Relaxed structures: P42/mnm CoGa3(001) on F-43m AlSb(100)

1 cell of CoGa3(001) on 2 of AlSb(100), with [010] along [001]; the film is strained by +0.1% and +0.1% in the plane and +0.1% along its normal. The learned potential PET-MAD placed the film on the substrate, for up to three pairs of terminations. DFT then relaxed up to 6 Å on each side of the interface, with the rest of the substrate held and the rest of the film rigid, and the same atoms of each slab alone.

The interface (16 Al, 8 Co, 24 Ga and 16 Sb atoms), relaxed in r2SCAN+rVV10:
64
Lattice="4.3594 4.3594 0 -4.3594 4.3594 0 0 0 50.4" pbc="T T F"
Sb 2.084 4.363 7.008
Al 2.192 2.814 9.022
Al 2.196 5.917 9.016
Sb 0.013 2.181 10.417
Sb 0.017 6.556 10.411
Al -4.339 4.366 11.974
Al -0.022 4.369 11.962
Sb -2.18 4.359 13.502
Sb 2.18 4.359 13.502
Al -2.18 2.18 15.043
Al 2.18 2.18 15.043
Sb 0 2.18 16.585
Sb 0 6.539 16.585
Al 0 0 18.126
Al 0 4.359 18.126
Sb -2.18 4.359 19.667
Sb 2.18 4.359 19.667
Al -2.18 2.18 21.209
Al 2.18 2.18 21.209
Sb 0 2.18 22.75
Sb 0 6.539 22.75
Al 0 0 24.291
Al 0 4.359 24.291
Sb -2.18 4.359 25.833
Sb 2.18 4.359 25.833
Al -2.187 2.227 27.368
Al -2.187 6.491 27.367
Sb -0.006 2.229 28.9
Sb -0.006 6.481 28.9
Al 3.667 4.354 30.327
Al 0.674 4.354 30.559
Sb -2.583 4.351 31.609
Ga -1.033 2.144 32.138
Ga -1.033 6.56 32.136
Co 2.417 4.352 32.347
Co -0.262 4.352 32.659
Ga 1.098 2.884 33.809
Ga 1.097 5.82 33.809
Ga 4.237 4.351 33.914
Ga -1.88 4.352 34.297
Ga -1.123 2.116 35.477
Ga -1.123 6.587 35.48
Co 1.065 1.359 35.696
Co 1.065 7.343 35.695
Ga 4.032 4.352 37.131
Ga -1.973 4.351 37.208
Ga 1.065 3.004 37.316
Ga 1.067 5.696 37.314
Ga -1.112 2.171 38.837
Co 2.422 4.349 38.839
Co -0.286 4.353 38.835
Ga -1.109 6.533 38.836
Ga 1.071 3.012 40.376
Ga 1.067 5.691 40.372
Ga 4.077 4.348 40.5
Ga -1.946 4.35 40.497
Co 1.069 1.326 42.034
Co 1.064 7.372 42.035
Ga -1.112 2.173 42.086
Ga -1.107 6.513 42.113
Ga 1.052 3.157 43.443
Ga 3.881 4.353 43.438
Ga 1.093 5.535 43.44
Ga -1.762 4.337 43.461

The strained slab of P42/mnm CoGa3(001) alone (8 Co and 24 Ga atoms), relaxed in r2SCAN+rVV10:
32
Lattice="4.3594 4.3594 0 -4.3594 4.3594 0 0 0 25.6" pbc="T T F"
Ga -1.148 2.17 7.181
Ga -1.151 6.529 7.181
Co -0.273 4.35 7.584
Co 2.335 4.35 7.585
Ga 1.03 5.805 8.846
Ga 1.031 2.898 8.85
Ga -2.022 4.349 8.995
Ga 4.085 4.349 8.993
Ga -1.15 2.168 10.485
Ga -1.148 6.529 10.486
Co 1.031 1.339 10.621
Co 1.031 7.361 10.62
Ga -1.974 4.349 12.122
Ga 4.034 4.35 12.12
Ga 1.031 2.993 12.272
Ga 1.033 5.705 12.27
Ga -1.148 2.17 13.789
Co 2.386 4.348 13.791
Co -0.322 4.352 13.788
Ga -1.145 6.531 13.789
Ga 1.035 3.01 15.328
Ga 1.031 5.69 15.324
Ga -1.982 4.349 15.45
Ga 4.041 4.346 15.452
Co 1.033 1.324 16.986
Ga -1.148 2.172 17.038
Co 1.028 7.371 16.987
Ga -1.143 6.512 17.066
Ga 1.016 3.155 18.396
Ga -1.798 4.336 18.414
Ga 3.845 4.352 18.39
Ga 1.057 5.534 18.392

The interface (16 Al, 8 Co, 24 Ga and 16 Sb atoms), relaxed in r2SCAN+rVV10:
64
Lattice="4.3594 4.3594 0 -4.3594 4.3594 0 0 0 48" pbc="T T F"
Sb -1.899 4.371 6.614
Sb 1.915 4.372 6.608
Al 0.007 0.039 7.346
Al -2.176 2.189 8.194
Al -2.163 6.553 8.194
Sb 0.01 2.143 9.786
Sb 0.01 6.577 9.792
Al 0 0 11.324
Al 0 4.359 11.324
Sb -2.18 4.359 12.865
Sb 2.18 4.359 12.865
Al -2.18 2.18 14.407
Al 2.18 2.18 14.407
Sb 0 2.18 15.948
Sb 0 6.539 15.948
Al 0 0 17.489
Al 0 4.359 17.489
Sb -2.18 4.359 19.031
Sb 2.18 4.359 19.031
Al -2.18 2.18 20.572
Al 2.18 2.18 20.572
Sb 0 2.18 22.113
Sb 0 6.539 22.113
Al 0 0 23.654
Al 0 4.359 23.654
Sb -2.145 4.386 25.198
Sb 2.145 4.386 25.198
Al -2.162 2.211 26.748
Al 2.162 2.211 26.748
Sb 0 1.674 28.245
Sb 0.001 6.877 28.33
Al 0.007 4.368 29.036
Co 0.004 8.656 30.254
Ga -2.185 3.523 30.415
Ga 2.193 3.521 30.416
Co 0.003 2.713 30.557
Ga -2.979 5.675 31.874
Ga 2.986 5.674 31.873
Ga 0.004 4.398 32.118
Ga 0.004 7.125 32.092
Ga -2.197 3.556 33.602
Ga 2.205 3.556 33.602
Co -1.353 5.725 33.587
Co 1.36 5.725 33.587
Ga 0.005 4.387 35.129
Ga 0.004 7.037 35.145
Ga -1.313 1.367 35.21
Ga 1.318 1.368 35.207
Co 0.005 0.008 36.766
Co 0.002 2.715 36.77
Ga -2.174 3.544 36.767
Ga 2.183 3.541 36.768
Ga -1.336 1.364 38.307
Ga 1.344 1.36 38.303
Ga 0 4.37 38.431
Ga 0.002 7.067 38.428
Ga -2.194 3.546 40.044
Ga 2.185 3.541 40.017
Co -1.334 5.718 39.966
Co 1.338 5.722 39.965
Ga -1.191 1.346 41.374
Ga 1.188 1.387 41.371
Ga 0.006 4.175 41.368
Ga -0.01 7.251 41.392

The interface (16 Al, 8 Co, 24 Ga and 16 Sb atoms), relaxed in r2SCAN+rVV10:
64
Lattice="4.3594 4.3594 0 -4.3594 4.3594 0 0 0 50.4" pbc="T T F"
Sb -1.899 4.371 7.207
Sb 1.915 4.372 7.201
Al 0.007 0.039 7.939
Al -2.176 2.189 8.787
Al -2.163 6.553 8.787
Sb 0.01 2.143 10.379
Sb 0.01 6.577 10.385
Al 0 0 11.917
Al 0 4.359 11.917
Sb -2.18 4.359 13.458
Sb 2.18 4.359 13.458
Al -2.18 2.18 15
Al 2.18 2.18 15
Sb 0 2.18 16.541
Sb 0 6.539 16.541
Al 0 0 18.082
Al 0 4.359 18.082
Sb -2.18 4.359 19.624
Sb 2.18 4.359 19.624
Al -2.18 2.18 21.165
Al 2.18 2.18 21.165
Sb 0 2.18 22.706
Sb 0 6.539 22.706
Al 0 0 24.247
Al 0 4.359 24.247
Sb -2.187 4.355 25.738
Sb 2.179 4.356 25.828
Al -2.218 2.237 27.318
Al -2.219 6.473 27.316
Sb -0.041 2.157 28.862
Sb -0.042 6.547 28.863
Ga 3.769 4.352 30.436
Al 0.526 4.351 30.455
Ga -1.826 4.351 31.307
Ga 1.278 2.224 32.121
Ga 1.274 6.481 32.12
Co 2.158 4.353 32.266
Co -3.781 4.353 32.49
Ga -0.852 1.407 33.736
Ga -0.853 7.304 33.743
Ga 0.523 4.353 33.973
Ga -2.192 4.352 34.144
Ga 1.375 2.182 35.491
Co -0.798 2.974 35.531
Co -0.798 5.734 35.538
Ga 1.379 6.516 35.491
Ga -2.129 4.357 37.084
Ga 0.513 4.351 37.09
Ga -0.799 1.313 37.165
Ga -0.803 7.39 37.168
Co -3.809 4.355 38.703
Co 2.201 4.357 38.69
Ga 1.356 2.173 38.788
Ga 1.385 6.542 38.771
Ga -0.805 7.329 40.205
Ga -0.844 1.279 40.299
Ga 0.583 4.37 40.408
Ga -2.197 4.367 40.454
Co -0.8 3.033 41.773
Co -0.807 5.776 41.925
Ga 1.12 1.75 42.19
Ga 1.418 6.626 42.234
Ga 3.009 3.483 42.935
Ga 0.557 4.285 43.229

The strained slab of P42/mnm CoGa3(001) alone (8 Co and 24 Ga atoms), relaxed in r2SCAN+rVV10:
32
Lattice="4.3594 4.3594 0 -4.3594 4.3594 0 0 0 25.6" pbc="T T F"
Ga -0.915 1.295 6.728
Ga -1.694 3.77 7.021
Ga 1.459 2.195 7.688
Ga 0.949 6.263 7.692
Co -3.746 4.339 8.002
Co 2.205 4.332 8.178
Ga -0.792 7.287 9.438
Ga -0.79 1.354 9.528
Ga 0.44 4.322 9.618
Ga -2.22 4.352 9.751
Ga 1.379 2.209 11.114
Ga 1.373 6.495 11.118
Co -0.814 2.991 11.238
Co -0.811 5.715 11.229
Ga -0.805 1.31 12.838
Ga 0.507 4.348 12.763
Ga -2.135 4.354 12.758
Ga -0.809 7.387 12.842
Co -3.816 4.352 14.376
Co 2.195 4.354 14.363
Ga 1.379 6.539 14.444
Ga 1.349 2.17 14.461
Ga -0.811 7.326 15.878
Ga -0.85 1.276 15.972
Ga -2.203 4.364 16.127
Ga 0.576 4.367 16.081
Co -0.806 3.03 17.447
Co -0.814 5.773 17.598
Ga 1.114 1.748 17.863
Ga 1.412 6.623 17.907
Ga 3.003 3.481 18.608
Ga 0.551 4.282 18.902
